Relaxed surfaces of MgB12H9 (P1)

Miller indices refer to the conventional cell with roughly a = 8.8 Å, b = 8.8 Å, c = 9.3 Å, alpha = 118.2°, beta = 117.2°, gamma = 58.9°. A slab's termination, or an adsorbate's site, needn't be the most stable one. Unless it was free, the lattice is the bulk crystal's, which may come from another functional.

A (001) slab (48 B, 36 H and 4 Mg atoms), relaxed in r2SCAN with the first 28 atoms held:
88
Lattice="8.6524 0 0 -4.3053 7.6703 0 0 0 28.9509" pbc="T T F"
H 1.789 4.207 11.658
B 0.095 1.277 11.752
B 3.593 7.39 11.828
H -1.273 4.348 11.861
H 0.374 6.902 11.861
B -3.243 7.461 11.877
H 0.037 2.047 12.698
H 2.978 7.05 12.82
H -2.661 7.16 12.899
Mg 0.077 0.419 13.936
H 1.718 1.161 15.015
H 4.445 6.285 15.016
H 7.361 1.3 15.195
B 1.136 0.815 16.024
H 3.179 3.565 15.979
B 4.504 6.96 16.023
B 8.016 0.878 16.135
H 6.215 3.688 16.063
H 4.784 1 16.213
H -1.749 6.351 16.552
H 0.404 3.131 16.9
H 2.073 6.665 16.916
B -2.677 7.07 16.947
B 3.788 3.312 16.969
B 5.579 3.381 17.021
B 4.745 1.836 17.111
B 0.358 1.963 17.116
B 3.146 7.193 17.13
H -0.013 3.559 7.143
H 1.636 6.128 7.149
H -1.419 6.285 7.309
H 7.332 0.927 8.131
B 0.034 4.268 8.093
B 1.016 5.776 8.101
H 1.742 1.055 8.216
B -0.758 5.85 8.195
H 4.683 6.074 8.294
H 2.406 3.609 8.728
H 6.226 3.985 9.049
H 4.566 0.409 9.079
B 7.94 0.652 9.109
B 1.493 4.381 9.073
B 1.107 0.73 9.162
B -1.333 4.506 9.222
B 0.241 6.891 9.229
B 4.609 6.863 9.228
Mg 3.754 4.736 9.387
B 0.093 3.591 9.751
B 1.673 6.031 9.78
B -1.202 6.158 9.91
B 0.106 1.866 10.117
B 3.081 6.968 10.164
B -2.612 7.074 10.264
B 7.327 0.996 10.738
B 1.6 1.112 10.821
B 1.101 4.646 10.787
H 6.299 1.555 10.948
B -0.691 4.728 10.891
B 0.29 6.216 10.889
B 4.583 6.276 10.903
H 2.571 1.745 11.09
H 4.634 5.085 11.176
Mg -0.433 7.377 17.415
B 1.805 1.067 17.663
B 4.57 6.23 17.651
B 7.566 1.18 17.816
B 4.602 4.562 17.94
B 3.223 1.982 18.028
B 6.181 2.087 18.128
B 3.161 3.689 18.581
B -3.077 7.343 18.642
B 6.075 3.793 18.662
B 3.801 7.424 18.747
B 0.417 1.251 18.751
B 4.726 1.292 18.79
H 2.126 4.238 18.785
H -1.6 4.427 18.922
H 4.778 0.108 19.113
H -2.381 6.914 19.52
B 4.579 3.977 19.6
H 0.516 1.938 19.719
B 3.732 2.42 19.673
B 5.543 2.492 19.729
H 3.215 7.055 19.719
H 4.519 4.741 20.561
H 3.121 2.082 20.679
H 6.11 2.202 20.776
Mg 4.538 3.127 21.776

A (001) slab (48 B, 36 H and 4 Mg atoms), relaxed in r2SCAN with the first 28 atoms held:
88
Lattice="8.6524 0 0 -4.3053 7.6703 0 0 0 28.9917" pbc="T T F"
B 7.329 0.985 11.807
B 1.588 1.089 11.881
B 1.088 4.636 11.863
H 6.294 1.534 12.008
B -0.688 4.716 11.97
B 0.274 6.214 11.973
B 4.589 6.264 12.019
H 2.567 1.724 12.134
H 4.651 5.084 12.355
H 1.789 4.207 12.736
B 0.095 1.277 12.83
H -1.273 4.348 12.94
H 0.374 6.902 12.939
B 3.593 7.39 12.906
B -3.243 7.461 12.955
H 0.037 2.047 13.776
H 2.978 7.05 13.898
H -2.661 7.16 13.977
Mg 0.077 0.419 15.015
H 1.718 1.161 16.093
H 4.445 6.285 16.095
H 7.361 1.3 16.273
B 1.136 0.815 17.103
H 3.179 3.565 17.057
H 6.215 3.688 17.141
B 4.504 6.96 17.102
B 8.016 0.878 17.213
H 4.784 1 17.291
Mg -0.095 5.403 7.163
H -0.055 3.598 8.217
H 1.556 6.116 8.22
H -1.44 6.264 8.419
H 7.341 0.849 9.198
B 0.008 4.257 9.247
B 0.985 5.778 9.249
H 1.723 0.971 9.28
B -0.783 5.84 9.368
H 4.626 5.932 9.45
H 2.413 3.656 9.76
H 4.559 0.426 10.122
H 6.236 3.953 10.139
B 7.95 0.597 10.191
B 1.087 0.664 10.242
B 1.479 4.362 10.162
B 4.598 6.783 10.334
B 0.211 6.928 10.34
B -1.347 4.482 10.355
Mg 3.646 4.643 10.813
B 0.079 3.518 10.869
B 1.659 6.039 10.883
B -1.233 6.143 11.042
B 0.115 1.849 11.159
B 3.083 6.949 11.256
B -2.617 7.051 11.348
H -1.681 6.463 17.793
H 0.355 3.153 17.946
H 2.07 6.662 17.93
B 3.79 3.296 18.053
B 5.563 3.405 18.101
B -2.694 7.098 18.059
B 4.738 1.793 18.177
B 0.326 1.99 18.179
B 3.114 7.184 18.175
B 4.537 6.237 18.728
B 1.764 1.11 18.753
B 7.525 1.179 18.838
B 4.571 4.56 19.056
B 3.231 1.972 19.164
B 6.125 2.159 19.262
Mg -0.911 7.181 19.521
B 3.195 3.66 19.695
B -3.194 7.395 19.73
B 0.334 1.315 19.834
B 6.041 3.832 19.773
H 2.122 4.188 19.793
B 3.712 7.433 19.816
B 4.742 1.323 19.917
H -1.611 4.495 19.965
H 4.963 0.157 20.283
H -2.52 6.962 20.657
H 0.413 1.996 20.798
B 4.564 4.016 20.761
H 3.119 7.076 20.778
B 3.744 2.44 20.85
B 5.54 2.543 20.897
H 4.49 4.802 21.648
H 3.108 2.084 21.789
H 6.162 2.23 21.857

A (11-1) slab (48 B, 36 H and 4 Mg atoms), relaxed in r2SCAN with the first 25 atoms held:
88
Lattice="8.6524 0 0 4.1631 8.3084 0 0 0 27.1522" pbc="T T F"
B 4.116 4.644 11.652
B 11.349 5.707 11.709
H 8.587 7.482 11.726
B 5.609 5.603 11.783
B 5.11 7.286 11.923
B 11.972 7.357 11.875
H 4.058 3.499 12.071
H 10.315 5.338 12.162
H 6.588 5.157 12.301
H 11.363 8.211 12.437
H 5.746 8.092 12.526
B 4.135 6.033 12.741
B 4.102 5.763 14.411
H 2.747 3.54 14.519
H 5.81 3.778 14.453
H 6.435 6.761 14.884
B 5.108 4.464 15.142
H 10.257 6.315 15.062
B 3.333 4.337 15.184
H 12.629 8.234 15.322
H 8.672 3.853 15.406
B 5.506 6.154 15.435
Mg 7.725 5.544 15.545
B 11.33 5.94 15.491
B 4.036 7.062 15.632
H 10.107 6.27 7.179
B 8.388 8.25 7.237
H 7.019 6.025 7.283
H 6.596 0.936 7.607
H 1.702 0.494 7.842
B 7.621 6.829 7.927
B 9.401 6.958 7.864
H 4.104 2.437 8.084
B 2.808 0.131 8.242
B 5.636 0.338 8.156
H 4.315 6.378 8.158
Mg 12.093 8.135 8.344
B 4.169 1.252 8.374
B 8.6 6.339 9.34
B 4.261 6.296 9.379
H 2.654 4.261 9.506
B 9.993 7.43 9.515
H 5.665 4.15 9.585
B 7.094 7.249 9.592
H 8.698 5.202 9.677
B 5.161 0.756 9.811
B 3.384 0.632 9.851
H 8.823 0.532 9.983
Mg 4.101 2.861 10.121
B 5.082 5.015 10.204
B 3.268 5.087 10.152
B 5.713 6.662 10.349
B 11.411 6.789 10.272
B 4.281 7.706 10.447
H 5.747 1.6 10.465
B 8.548 7.657 10.543
H 2.737 1.386 10.565
B 4.297 3.845 16.598
B 8.609 3.783 16.638
H 6.989 1.751 16.782
B 2.795 4.751 16.834
B 5.683 4.934 16.78
H 1.355 1.634 16.856
H 4.397 2.708 16.933
B 3.243 6.438 17.097
B 5.014 6.564 17.073
H 8.673 6.329 17.167
Mg 8.443 0.352 17.389
B 7.608 2.581 17.419
B 9.428 2.506 17.469
B 7.103 4.292 17.524
B 10.065 4.162 17.591
B 8.63 5.213 17.675
H 5.596 7.405 17.73
B 4.238 5.157 17.806
H 11.24 7.188 17.803
B 8.459 2.145 18.924
B 9.971 3.108 19.047
B 7.034 3.225 18.973
H 4.282 4.98 18.977
B 7.664 4.891 19.12
B 9.477 4.813 19.169
H 8.395 1.001 19.349
H 6.002 2.871 19.436
H 2.287 2.665 19.571
H 7.059 5.747 19.678
H 10.115 5.618 19.764
B 8.495 3.575 19.864

A (011) slab (72 B, 54 H and 6 Mg atoms), relaxed in r2SCAN with the first 61 atoms held:
132
Lattice="8.8165 0 0 0.0194 12.793 0 0 0 29.0683" pbc="T T F"
B 4.564 12.316 11.502
B 3.633 10.807 11.613
B 5.388 10.722 11.661
H 2.851 2.472 11.782
H 7.356 7.582 11.759
H 8.626 10.188 11.84
H 5.885 2.609 11.889
H 1.554 7.703 11.855
Mg 0.099 6.203 12.055
H 1.496 4.781 12.518
H 7.298 4.929 12.478
H 2.925 10.606 12.596
B 3.461 2.136 12.748
H 5.969 10.45 12.665
B 4.435 0.636 12.762
B 5.238 2.215 12.806
H 8.684 2.25 12.789
H 1.947 0.121 13.5
B 0.855 4.54 13.528
B 7.897 4.609 13.487
H 4.239 4.505 13.621
H 6.866 0.34 13.691
B 2.936 0.784 13.744
B 8.717 3.051 13.666
B 5.828 0.895 13.849
B 4.266 3.32 13.805
H 0.063 7.003 13.992
B 4.393 0.033 14.421
B 2.8 2.455 14.386
B 0.038 5.859 14.396
B 5.766 2.572 14.461
B 1.366 3.305 14.68
B 7.263 3.418 14.65
H 4.457 11.635 14.686
B 1.427 5.056 15.132
B 7.409 5.187 15.06
H 6.413 5.895 15.184
H 2.462 5.636 15.264
B 3.402 1.127 15.414
B 8.692 2.636 15.388
B 4.223 2.661 15.437
B 5.212 1.206 15.474
H 8.612 1.511 15.768
Mg 5.581 4.399 16.104
B 8.811 5.464 16.124
B 7.88 3.955 16.235
B 0.818 3.871 16.283
H 2.786 0.73 16.381
H 7.117 8.414 16.403
H 5.8 0.851 16.477
H 4.056 3.336 16.462
H 1.335 8.55 16.51
Mg 4.365 12.144 16.676
H 5.762 10.723 17.139
H 2.748 10.871 17.1
H 7.172 3.755 17.218
H 1.4 3.599 17.287
B 8.701 6.578 17.383
B 7.727 8.077 17.37
B 0.688 8.157 17.428
H 4.134 8.192 17.411
H 7.38 9.37 7.161
H 1.622 9.484 7.236
Mg 4.66 0.326 7.34
H 6.052 11.649 7.896
H 3.056 11.801 7.857
B 7.988 9.044 8.126
B 0.986 9.115 8.166
H 4.435 9.107 8.17
B 0.134 7.643 8.28
H 6.49 7.012 8.896
B 5.415 11.403 8.907
B 3.65 11.474 8.866
H 2.602 7.193 9
B 4.467 9.912 9.042
H 8.808 11.388 9.01
B 7.455 7.659 9.135
B 1.582 7.761 9.207
B 0.015 10.207 9.188
H 4.61 1.065 9.353
B 0.13 6.882 9.796
B 7.365 9.337 9.781
B 1.524 9.444 9.836
B 4.603 12.715 9.769
H 0.174 5.69 10.025
B 3.016 10.281 10.028
B 5.925 10.17 10.061
B 3.159 12.042 10.439
B 5.99 11.914 10.509
H 7.029 12.489 10.647
H 2.159 12.747 10.569
B 7.973 7.99 10.797
B 0.972 8.06 10.846
B 4.441 9.488 10.764
B 8.809 9.525 10.809
H 4.361 8.363 11.141
Mg 1.36 11.299 11.578
H 6.217 6.052 18.046
B 5.126 10.469 18.148
B 3.343 10.557 18.12
H 2.317 6.286 18.262
B 4.152 8.996 18.306
H 8.499 10.429 18.289
B 7.216 6.697 18.356
B 8.518 9.203 18.436
B 1.266 6.811 18.466
H 4.346 0.162 18.64
B 8.66 5.917 19.045
B 7.068 8.34 19.023
B 4.324 11.804 19.016
B 1.204 8.452 19.093
H 8.702 4.742 19.236
B 5.637 9.207 19.301
B 2.686 9.357 19.299
B 5.727 10.963 19.747
B 2.859 11.14 19.716
H 6.763 11.554 19.89
H 1.924 11.932 19.868
B 4.121 8.57 20.038
B 7.666 6.98 20.055
B 0.657 7.065 20.12
B 8.483 8.513 20.08
Mg 0.684 10.466 20.073
H 4.035 7.45 20.412
B 4.297 11.267 20.644
B 5.104 9.776 20.929
B 3.294 9.897 20.92
H 7.031 6.606 20.987
H 1.262 6.754 21.095
H 8.393 9.259 21.072
H 5.703 9.519 21.921
H 2.607 9.736 21.89

A (010) slab (48 B, 36 H and 4 Mg atoms), relaxed in r2SCAN with the first 25 atoms held:
88
Lattice="8.8165 0 0 -4.2468 8.2644 0 0 0 26.9619" pbc="T T F"
B 4.589 1.278 11.436
B 5.977 0.2 11.596
B 3.143 0.349 11.61
H 4.613 2.453 11.741
H 4.36 6.296 11.738
B 1.122 6.838 11.888
B -0.633 6.936 11.896
H 7.012 0.608 12.03
Mg -2.931 7.377 12.035
H 2.147 0.867 12.109
H 1.703 6.052 12.568
H -1.341 6.22 12.598
B 0.298 8.248 12.648
B 4.435 0.203 14.314
H 2.851 2.273 14.529
H -2.3 7.627 14.638
H 5.885 2.326 14.694
H 0.191 5.904 14.906
H 2.619 7.702 14.919
B 3.461 1.454 15.142
H -0.132 1.526 15.24
B 5.238 1.487 15.235
B -1.311 8.041 15.211
B 0.146 7.04 15.352
B 1.581 8.074 15.361
B 4.68 6.162 7.297
H 3.108 8.228 7.415
H 1.593 0.018 7.531
H 2.215 5.297 7.532
H 4.72 3.567 7.72
H -1.666 5.389 7.707
B 3.725 7.406 8.01
B 3.192 5.702 8.072
B -3.291 7.443 8.077
H 0.178 7.445 8.087
B 4.677 4.698 8.178
B -2.695 5.749 8.174
H 6.048 1.434 9.279
H 3.031 1.574 9.324
B 0.208 7.62 9.259
B 3.103 6.726 9.548
B 4.567 7.776 9.543
B 3.71 5.046 9.635
B -2.743 6.786 9.643
Mg 4.639 2.863 9.663
B 5.523 5.08 9.705
B 3.633 0.748 9.983
B 5.405 0.669 9.98
H -0.023 0.589 10.069
H 0.1 5.169 10.145
H 3.102 4.173 10.22
H 6.123 4.22 10.319
B 1.667 7.265 10.252
B -1.247 7.376 10.279
B 0.179 6.313 10.457
B 4.538 6.304 10.505
B -0.111 1.704 16.434
H 1.515 3.76 16.401
H -1.494 3.951 16.508
B 2.79 0.785 16.68
B 4.257 1.813 16.659
B 5.777 0.855 16.801
B -0.842 7.386 16.789
Mg 0.138 5.217 16.852
B 0.972 7.428 16.882
B 0.877 3.007 17.124
H 4.232 2.919 17.179
B -0.899 3.113 17.164
H 4.325 7.523 17.345
B 1.359 1.33 17.403
H -1.451 6.512 17.367
B 7.253 1.48 17.487
H 1.565 6.579 17.517
B -0.151 0.404 17.659
B 4.228 0.369 17.671
B 0.095 3.634 18.599
B 1.462 2.533 18.746
Mg 5.24 2.068 18.769
B -1.355 2.722 18.83
H 4.149 0.417 18.893
H 0.142 4.824 18.873
B 0.825 0.919 19.072
B 7.861 1.041 19.134
H 2.548 2.912 19.14
H 6.493 3.32 19.365
H 1.429 0.122 19.721
H 7.142 0.361 19.825
B 0.049 2.342 19.759
